Relaxed crystal structures

Sr2MnMoO6 (P21/c), relaxed in r2SCAN+U:
{"group": "P2_1/c", "cell": {"a": 5.662, "b": 5.676, "c": 9.788, "beta": 125.23}, "sites": [["Sr", "4e", 0.2543, 0.0281, 0.7495], ["Mn", "2a", 0, 0, 0], ["Mo", "2d", 0.5, 0, 0.5], ["O", "4e", 0.2011, 0.0128, 0.2642], ["O", "4e", 0.2655, 0.7047, 0.0321], ["O", "4e", 0.3317, 0.2317, 0.034]]}

Ba2GdMoO6 (C2/m), relaxed in r2SCAN+U:
{"group": "C2/m", "cell": {"a": 8.336, "b": 8.566, "c": 5.948, "beta": 134.45}, "sites": [["Ba", "4g", 0, 0.2516, 0], ["Gd", "2c", 0, 0, 0.5], ["Mo", "2d", 0, 0.5, 0.5], ["O", "4h", 0, 0.2642, 0.5], ["O", "4i", 0.2419, 0, 0.438], ["O", "4i", 0.2963, 0, 0.0289]]}
